Relaxed structures from a DFT study of Au on Si's site at the Frank partial of interstitial type in Si (Fd-3m)

They can include metastable forms and reference structures, such as a clean host or a free molecule. Learned potentials proposed many of the starting structures, and made any amorphous part.

The defect in the dipole's cell (AuSi623, charge -1), relaxed in r2SCAN:
624
Lattice="20.0514 -20.3168 -0.0005 20.2121 20.3168 -0.0013 0 0 15.3992" pbc="T T T"
Si 25.358 -12.39 0.017
Si 18.64 -9.753 0.028
Si 14.128 -6.776 0.049
Si 25.554 6.783 0.037
Si 18.796 9.02 0.04
Si 25.562 9.176 -0.001
Si 21.042 9.77 0.017
Si 14.338 12.404 0.022
Si 25.368 -10.046 0.073
Si 27.657 -9.518 0.113
Si 20.894 -9.015 0.062
Si 27.654 -7.135 0.129
Si 20.916 -6.664 0.1
Si 29.918 -6.552 0.137
Si 23.197 -5.976 0.116
Si 16.366 -5.906 0.097
Si 16.378 -3.524 0.138
Si 11.795 -2.812 0.129
Si 18.658 -2.747 0.147
Si 21.032 2.744 0.134
Si 27.894 2.824 0.116
Si 23.309 3.527 0.119
Si 16.452 3.601 0.149
Si 23.322 5.908 0.066
Si 16.495 5.978 0.106
Si 9.782 6.562 0.134
Si 18.772 6.668 0.082
Si 12.045 7.145 0.124
Si 12.051 9.528 0.11
Si 14.331 10.059 0.063
Si 29.936 -4.154 0.179
Si 23.24 -3.6 0.152
Si 25.527 -2.888 0.175
Si 18.707 -0.374 0.205
Si 20.983 0.371 0.201
Si 14.164 2.896 0.181
Si 9.761 4.165 0.178
Si 25.518 -0.466 0.284
Si 14.173 0.476 0.301
Si 11.913 -0.294 0.433
Si 27.778 0.305 0.425
Si 8.302 -1.34 1.471
Si 31.391 1.352 1.465
Si 6.015 -1.136 1.593
Si 33.738 -1.112 1.644
Si 5.956 1.125 1.649
Si 33.679 1.149 1.585
Si 19.749 -19.149 1.725
Si 35.849 -1.94 1.727
Si 3.848 1.957 1.727
Si 37.815 1.983 1.717
Si 22.09 18.35 1.723
Si 19.943 19.159 1.734
Si 17.562 -15.993 1.814
Si 19.759 -15.206 1.823
Si 6.383 -4.77 1.838
Si 8.501 -3.636 1.841
Si 31.188 3.648 1.83
Si 33.305 4.781 1.825
Si 19.936 15.219 1.847
Si 22.131 16.009 1.83
Si 24.124 -16.06 1.856
Si 26.449 -13.251 1.939
Si 13.074 -13.21 1.853
Si 19.754 -12.876 1.851
Si 15.258 -12.235 1.866
Si 21.989 -12.144 1.911
Si 15.26 -9.878 1.922
Si 10.775 -9.58 1.874
Si 10.846 -7.2 1.888
Si 33.332 -4.726 1.894
Si 35.627 -4.24 1.863
Si 6.368 4.741 1.89
Si 28.828 7.206 1.877
Si 22.187 9.028 1.946
Si 28.862 9.585 1.879
Si 24.412 9.886 1.923
Si 17.705 12.157 1.918
Si 24.425 12.244 1.885
Si 19.938 12.887 1.894
Si 26.607 13.22 1.865
Si 13.253 13.264 1.945
Si 28.751 -10.437 2.034
Si 21.992 -9.81 1.998
Si 24.276 -9.188 2.004
Si 17.497 -9.036 1.965
Si 31.002 -7.487 2.046
Si 24.301 -6.824 2.039
Si 17.512 -6.675 2.02
Si 12.972 -6.036 1.977
Si 19.776 -5.899 2.036
Si 12.964 -3.6 2.042
Si 26.723 3.604 2.031
Si 19.912 5.888 2.01
Si 26.71 6.042 1.965
Si 22.173 6.665 1.988
Si 15.389 6.828 2.026
Si 8.7 7.499 2.042
Si 15.413 9.192 1.99
Si 17.686 9.821 1.963
Si 10.963 10.449 2.034
Si 26.583 -6.204 2.058
Si 26.62 -3.796 2.091
Si 19.808 -3.534 2.069
Si 28.899 -3.148 2.139
Si 15.23 -2.756 2.076
Si 22.095 -2.798 2.082
Si 22.121 -0.421 2.134
Si 17.57 0.41 2.14
Si 24.463 2.743 2.051
Si 17.594 2.789 2.077
Si 10.793 3.158 2.14
Si 19.88 3.523 2.055
Si 13.071 3.805 2.092
Si 13.109 6.211 2.054
Si 15.304 -0.354 2.195
Si 24.387 0.346 2.182
Si 28.813 -0.709 2.424
Si 10.878 0.72 2.43
Si 8.826 -0.07 3.334
Si 30.865 0.081 3.328
Si 5.041 -1.93 3.54
Si 34.654 1.939 3.533
Si 32.54 -1.583 3.566
Si 2.887 -1.162 3.639
Si 36.81 1.174 3.632
Si 7.155 1.596 3.57
Si 20.768 -18.358 3.653
Si 20.847 -16.023 3.73
Si 16.463 -15.23 3.745
Si 36.846 -1.139 3.652
Si 2.854 1.149 3.652
Si 34.507 4.228 3.741
Si 18.933 18.36 3.668
Si 23.057 -15.263 3.782
Si 23.091 -12.95 3.828
Si 16.423 -12.91 3.786
Si 18.643 -12.118 3.778
Si 11.908 -10.242 3.796
Si 14.051 -9.175 3.821
Si 9.7 -6.545 3.804
Si 5.182 -4.219 3.754
Si 9.725 -4.154 3.789
Si 32.248 -3.868 3.816
Si 7.448 3.882 3.815
Si 29.961 4.161 3.778
Si 29.975 6.551 3.791
Si 32.105 7.712 3.778
Si 27.729 10.244 3.813
Si 21.047 12.112 3.823
Si 27.778 12.609 3.794
Si 23.259 12.92 3.806
Si 16.615 12.963 3.84
Si 23.225 15.242 3.762
Si 16.645 15.278 3.792
Si 18.861 16.017 3.768
Si 25.369 -12.392 3.863
Si 25.394 -10.049 3.912
Si 18.612 -9.785 3.908
Si 20.875 -9.035 3.946
Si 14.122 -6.786 3.899
Si 23.323 5.906 3.917
Si 18.772 6.668 3.931
Si 25.556 6.783 3.889
Si 18.796 9.02 3.891
Si 25.57 9.176 3.85
Si 21.042 9.77 3.868
Si 14.324 10.059 3.911
Si 14.337 12.404 3.871
Si 27.673 -9.519 3.954
Si 27.655 -7.136 3.978
Si 20.909 -6.684 3.961
Si 29.918 -6.551 3.986
Si 16.374 -5.952 3.969
Si 23.19 -5.986 3.971
Si 29.937 -4.154 4.029
Si 16.383 -3.556 3.998
Si 23.236 -3.609 4.005
Si 25.523 -2.893 4.026
Si 11.797 -2.816 3.976
Si 18.658 -2.766 4.005
Si 21.032 2.74 3.984
Si 27.89 2.822 3.966
Si 14.165 2.893 4.024
Si 23.309 3.525 3.97
Si 16.451 3.601 3.997
Si 9.759 4.166 4.028
Si 16.494 5.978 3.954
Si 9.78 6.563 3.984
Si 12.043 7.147 3.974
Si 12.041 9.529 3.957
Si 25.515 -0.47 4.134
Si 18.707 -0.387 4.057
Si 20.981 0.365 4.052
Si 14.174 0.47 4.14
Si 11.913 -0.297 4.28
Si 27.775 0.303 4.275
Si 8.302 -1.341 5.321
Si 31.391 1.35 5.315
Si 6.015 -1.136 5.443
Si 33.68 1.151 5.439
Si 33.738 -1.11 5.497
Si 5.955 1.126 5.5
Si 19.752 -19.138 5.583
Si 35.849 -1.939 5.58
Si 3.846 1.958 5.579
Si 37.815 1.986 5.566
Si 22.09 18.352 5.574
Si 19.944 19.166 5.588
Si 24.122 -16.06 5.709
Si 17.565 -15.988 5.664
Si 19.775 -15.24 5.653
Si 13.06 -13.218 5.7
Si 19.792 -12.925 5.66
Si 15.233 -12.244 5.707
Si 15.171 -9.891 5.737
Si 10.793 -9.58 5.739
Si 10.848 -7.2 5.739
Si 6.385 -4.77 5.689
Si 33.332 -4.726 5.745
Si 35.627 -4.239 5.714
Si 8.503 -3.637 5.691
Si 31.184 3.645 5.68
Si 6.366 4.741 5.743
Si 33.299 4.776 5.675
Si 28.833 7.207 5.731
Si 28.874 9.587 5.738
Si 24.426 12.244 5.735
Si 19.937 12.886 5.744
Si 26.61 13.22 5.715
Si 19.936 15.218 5.698
Si 22.13 16.01 5.681
Si 26.448 -13.25 5.792
Si 22.009 -12.144 5.751
Si 17.383 -9.164 5.827
Si 24.307 -9.194 5.835
Si 12.969 -6.037 5.827
Si 26.713 6.042 5.817
Si 22.173 6.666 5.838
Si 22.189 9.029 5.795
Si 15.41 9.192 5.838
Si 17.683 9.82 5.812
Si 24.416 9.886 5.773
Si 17.704 12.157 5.768
Si 13.253 13.264 5.795
Si 28.748 -10.437 5.886
Si 22.037 -9.811 5.859
Si 31.002 -7.487 5.896
Si 17.513 -6.768 5.908
Si 24.305 -6.829 5.89
Si 26.584 -6.203 5.907
Si 19.769 -5.946 5.906
Si 26.623 -3.795 5.94
Si 12.963 -3.6 5.891
Si 19.802 -3.568 5.926
Si 22.089 -2.811 5.935
Si 15.225 -2.744 5.914
Si 24.463 2.74 5.901
Si 17.593 2.791 5.925
Si 19.88 3.524 5.904
Si 26.723 3.604 5.883
Si 13.071 3.801 5.939
Si 19.912 5.889 5.859
Si 13.108 6.209 5.902
Si 15.388 6.827 5.875
Si 8.699 7.499 5.893
Si 10.961 10.449 5.886
Si 28.9 -3.146 5.989
Si 22.118 -0.43 5.984
Si 15.302 -0.347 6.037
Si 24.384 0.342 6.031
Si 17.569 0.413 5.985
Si 10.793 3.157 5.989
Si 28.814 -0.707 6.275
Si 10.879 0.718 6.278
Si 8.827 -0.07 7.183
Si 30.866 0.084 7.18
Si 5.037 -1.925 7.39
Si 32.539 -1.581 7.417
Si 7.156 1.597 7.42
Si 34.658 1.951 7.382
Si 20.762 -18.331 7.515
Si 18.678 -12.054 7.484
Si 2.883 -1.154 7.489
Si 36.847 -1.134 7.503
Si 2.847 1.16 7.505
Si 36.812 1.181 7.484
Si 18.932 18.361 7.517
Si 20.835 -15.987 7.601
Si 23.055 -15.257 7.636
Si 16.47 -15.196 7.588
Si 16.461 -12.862 7.606
Si 5.181 -4.215 7.603
Si 9.725 -4.154 7.639
Si 29.964 4.166 7.63
Si 34.517 4.243 7.588
Si 29.984 6.556 7.646
Si 32.118 7.72 7.636
Si 27.779 12.61 7.645
Si 23.225 15.243 7.612
Si 16.645 15.277 7.642
Si 18.86 16.018 7.618
Si 23.087 -12.944 7.682
Si 25.367 -12.39 7.719
Si 11.939 -10.233 7.668
Si 14.094 -9.168 7.709
Si 14.123 -6.776 7.75
Si 9.702 -6.545 7.654
Si 32.249 -3.867 7.666
Si 7.448 3.882 7.666
Si 25.556 6.784 7.739
Si 18.795 9.02 7.739
Si 25.571 9.176 7.701
Si 21.042 9.771 7.717
Si 27.73 10.245 7.664
Si 21.048 12.112 7.673
Si 14.336 12.404 7.721
Si 23.26 12.921 7.655
Si 16.615 12.963 7.69
Si 25.389 -10.046 7.768
Au 18.678 -9.686 7.767
Si 27.669 -9.519 7.81
Si 20.989 -9.079 7.831
Si 27.656 -7.135 7.828
Si 20.927 -6.722 7.822
Si 29.919 -6.551 7.836
Si 23.194 -5.981 7.82
Si 16.361 -5.913 7.798
Si 16.376 -3.532 7.83
Si 11.797 -2.815 7.826
Si 18.656 -2.754 7.845
Si 21.033 2.742 7.832
Si 27.895 2.826 7.817
Si 23.31 3.526 7.819
Si 16.451 3.601 7.846
Si 23.323 5.907 7.766
Si 16.494 5.978 7.804
Si 9.78 6.563 7.834
Si 18.772 6.668 7.781
Si 12.043 7.145 7.824
Si 12.041 9.528 7.808
Si 14.324 10.059 7.761
Si 29.937 -4.153 7.878
Si 23.246 -3.604 7.854
Si 25.529 -2.886 7.875
Si 18.707 -0.38 7.902
Si 20.982 0.369 7.899
Si 14.164 2.893 7.873
Si 9.76 4.166 7.878
Si 25.519 -0.465 7.983
Si 14.174 0.471 7.988
Si 11.914 -0.297 8.129
Si 27.778 0.308 8.124
Si 8.302 -1.34 9.171
Si 31.395 1.36 9.164
Si 6.014 -1.135 9.293
Si 33.74 -1.106 9.345
Si 5.956 1.127 9.35
Si 33.683 1.157 9.285
Si 19.748 -19.136 9.433
Si 35.849 -1.939 9.428
Si 3.848 1.961 9.43
Si 37.819 2.006 9.413
Si 22.089 18.355 9.424
Si 19.943 19.167 9.437
Si 17.567 -15.963 9.506
Si 19.75 -15.132 9.503
Si 13.105 -13.187 9.547
Si 19.74 -12.771 9.496
Si 15.29 -12.186 9.549
Si 6.384 -4.768 9.539
Si 8.503 -3.636 9.541
Si 31.196 3.658 9.528
Si 33.314 4.799 9.523
Si 19.936 15.219 9.547
Si 22.13 16.012 9.53
Si 24.121 -16.057 9.56
Si 26.448 -13.249 9.644
Si 22.001 -12.123 9.606
Si 15.273 -9.822 9.638
Si 10.793 -9.579 9.593
Si 10.849 -7.199 9.59
Si 33.332 -4.726 9.595
Si 35.627 -4.239 9.563
Si 6.366 4.742 9.595
Si 28.834 7.209 9.581
Si 22.189 9.029 9.644
Si 28.875 9.588 9.589
Si 24.416 9.887 9.622
Si 17.704 12.156 9.617
Si 24.426 12.245 9.584
Si 19.938 12.887 9.594
Si 26.609 13.222 9.565
Si 13.253 13.264 9.646
Si 28.749 -10.437 9.74
Si 22.109 -9.793 9.717
Si 24.359 -9.179 9.729
Si 17.458 -8.897 9.664
Si 31.002 -7.487 9.746
Si 24.319 -6.817 9.737
Si 12.97 -6.033 9.679
Si 19.77 -5.893 9.727
Si 12.963 -3.597 9.742
Si 26.725 3.607 9.732
Si 19.913 5.889 9.709
Si 26.714 6.044 9.667
Si 22.174 6.666 9.687
Si 15.388 6.827 9.725
Si 8.7 7.499 9.745
Si 15.41 9.191 9.688
Si 17.683 9.82 9.661
Si 10.961 10.448 9.737
Si 17.48 -6.588 9.766
Si 26.594 -6.194 9.758
Si 26.629 -3.788 9.79
Si 19.813 -3.53 9.766
Si 28.905 -3.141 9.838
Si 22.099 -2.792 9.778
Si 15.225 -2.739 9.764
Si 22.124 -0.416 9.832
Si 17.569 0.415 9.833
Si 24.466 2.746 9.751
Si 17.594 2.792 9.774
Si 10.793 3.157 9.839
Si 19.881 3.525 9.753
Si 13.071 3.801 9.789
Si 13.108 6.209 9.752
Si 15.301 -0.344 9.886
Si 24.389 0.35 9.88
Si 28.818 -0.703 10.123
Si 10.879 0.718 10.128
Si 8.828 -0.07 11.033
Si 30.868 0.089 11.026
Si 5.033 -1.922 11.239
Si 34.658 1.951 11.232
Si 32.539 -1.578 11.264
Si 2.879 -1.148 11.338
Si 36.848 -1.13 11.349
Si 36.814 1.186 11.327
Si 7.157 1.597 11.27
Si 20.758 -18.312 11.353
Si 20.822 -15.961 11.43
Si 16.471 -15.206 11.441
Si 2.84 1.168 11.352
Si 34.517 4.242 11.437
Si 18.932 18.361 11.366
Si 23.05 -15.254 11.486
Si 16.438 -12.882 11.474
Si 23.079 -12.943 11.528
Si 18.642 -12.045 11.462
Si 11.935 -10.23 11.523
Si 18.625 -9.703 11.543
Si 9.701 -6.544 11.505
Si 5.179 -4.212 11.453
Si 9.725 -4.153 11.49
Si 32.25 -3.864 11.516
Si 7.448 3.882 11.516
Si 29.968 4.167 11.477
Si 29.992 6.558 11.491
Si 32.128 7.724 11.477
Si 27.729 10.246 11.515
Si 21.048 12.112 11.522
Si 27.778 12.611 11.495
Si 23.259 12.921 11.504
Si 16.615 12.963 11.539
Si 23.224 15.244 11.461
Si 16.645 15.277 11.491
Si 18.86 16.018 11.467
Si 25.363 -12.388 11.569
Si 25.418 -10.046 11.642
Si 14.088 -9.16 11.555
Si 20.897 -9.006 11.596
Si 14.123 -6.764 11.607
Si 20.921 -6.657 11.647
Si 23.324 5.909 11.616
Si 18.772 6.668 11.63
Si 25.556 6.785 11.589
Si 18.795 9.019 11.588
Si 25.571 9.177 11.551
Si 21.041 9.77 11.565
Si 14.324 10.059 11.612
Si 14.337 12.403 11.571
Si 27.69 -9.518 11.677
Si 27.66 -7.134 11.679
Si 29.922 -6.549 11.688
Si 23.202 -5.971 11.663
Si 16.34 -5.844 11.672
Si 29.939 -4.151 11.729
Si 23.244 -3.596 11.7
Si 16.365 -3.483 11.708
Si 25.53 -2.885 11.724
Si 11.797 -2.813 11.677
Si 18.657 -2.74 11.694
Si 20.984 0.375 11.749
Si 21.034 2.747 11.683
Si 27.896 2.826 11.665
Si 14.165 2.893 11.723
Si 23.311 3.529 11.669
Si 16.451 3.601 11.696
Si 9.76 4.165 11.729
Si 16.494 5.978 11.653
Si 9.78 6.563 11.685
Si 12.044 7.144 11.675
Si 12.042 9.528 11.66
Si 25.52 -0.463 11.833
Si 18.709 -0.369 11.753
Si 14.174 0.472 11.84
Si 11.914 -0.296 11.98
Si 27.78 0.308 11.973
Si 8.301 -1.34 13.02
Si 31.394 1.356 13.015
Si 6.014 -1.135 13.142
Si 33.682 1.154 13.135
Si 33.739 -1.108 13.194
Si 5.955 1.127 13.199
Si 19.751 -19.132 13.274
Si 35.849 -1.937 13.274
Si 3.846 1.96 13.279
Si 37.815 1.993 13.265
Si 22.089 18.354 13.272
Si 19.945 19.171 13.283
Si 24.117 -16.057 13.409
Si 17.562 -15.98 13.36
Si 19.755 -15.179 13.369
Si 13.084 -13.202 13.401
Si 19.747 -12.844 13.389
Si 15.267 -12.221 13.411
Si 10.787 -9.579 13.443
Si 10.846 -7.198 13.442
Si 6.383 -4.767 13.387
Si 33.333 -4.725 13.444
Si 35.627 -4.238 13.412
Si 8.502 -3.635 13.39
Si 31.192 3.653 13.379
Si 6.364 4.741 13.443
Si 33.31 4.789 13.373
Si 28.837 7.208 13.427
Si 28.87 9.587 13.441
Si 24.425 12.245 13.433
Si 19.938 12.886 13.443
Si 26.607 13.223 13.414
Si 19.936 15.217 13.396
Si 22.13 16.012 13.379
Si 26.445 -13.25 13.492
Si 21.988 -12.135 13.455
Si 15.269 -9.864 13.465
Si 22.005 -9.8 13.522
Si 24.287 -9.182 13.547
Si 17.503 -9.012 13.502
Si 12.966 -6.03 13.531
Si 26.715 6.044 13.515
Si 22.172 6.667 13.537
Si 22.186 9.029 13.493
Si 15.412 9.191 13.538
Si 17.685 9.82 13.511
Si 24.411 9.887 13.47
Si 17.705 12.156 13.467
Si 13.254 13.265 13.496
Si 28.759 -10.438 13.6
Si 31.004 -7.487 13.597
Si 24.307 -6.818 13.585
Si 17.509 -6.65 13.562
Si 26.588 -6.2 13.607
Si 19.777 -5.885 13.576
Si 26.624 -3.792 13.639
Si 12.961 -3.591 13.596
Si 19.81 -3.522 13.616
Si 22.099 -2.791 13.629
Si 15.216 -2.714 13.632
Si 24.466 2.746 13.6
Si 17.594 2.795 13.625
Si 19.881 3.527 13.604
Si 26.726 3.607 13.581
Si 13.073 3.799 13.64
Si 19.912 5.89 13.559
Si 13.111 6.207 13.602
Si 15.39 6.826 13.576
Si 8.698 7.499 13.595
Si 10.969 10.448 13.594
Si 28.901 -3.145 13.688
Si 22.124 -0.415 13.682
Si 15.297 -0.328 13.749
Si 24.389 0.35 13.73
Si 17.569 0.419 13.687
Si 10.795 3.156 13.689
Si 28.815 -0.706 13.973
Si 10.88 0.718 13.979
Si 8.828 -0.071 14.882
Si 30.866 0.084 14.876
Si 5.037 -1.926 15.089
Si 32.538 -1.582 15.113
Si 7.157 1.595 15.119
Si 34.656 1.944 15.083
Si 20.761 -18.335 15.206
Si 2.883 -1.155 15.188
Si 36.847 -1.137 15.199
Si 2.846 1.158 15.202
Si 36.812 1.177 15.179
Si 18.932 18.359 15.211
Si 20.831 -15.991 15.289
Si 23.049 -15.257 15.335
Si 16.468 -15.222 15.295
Si 16.429 -12.9 15.333
Si 18.644 -12.092 15.334
Si 5.18 -4.215 15.303
Si 9.723 -4.152 15.34
Si 29.965 4.164 15.328
Si 34.512 4.234 15.289
Si 29.984 6.555 15.343
Si 32.119 7.718 15.33
Si 27.775 12.61 15.344
Si 23.224 15.242 15.31
Si 16.645 15.278 15.34
Si 18.861 16.017 15.315
Si 23.077 -12.943 15.379
Si 11.944 -10.235 15.362
Si 14.11 -9.17 15.397
Si 9.697 -6.542 15.355
Si 32.248 -3.867 15.365
Si 7.45 3.881 15.364
Si 27.716 10.244 15.359
Si 21.047 12.112 15.373
Si 23.259 12.92 15.354
Si 16.616 12.963 15.389
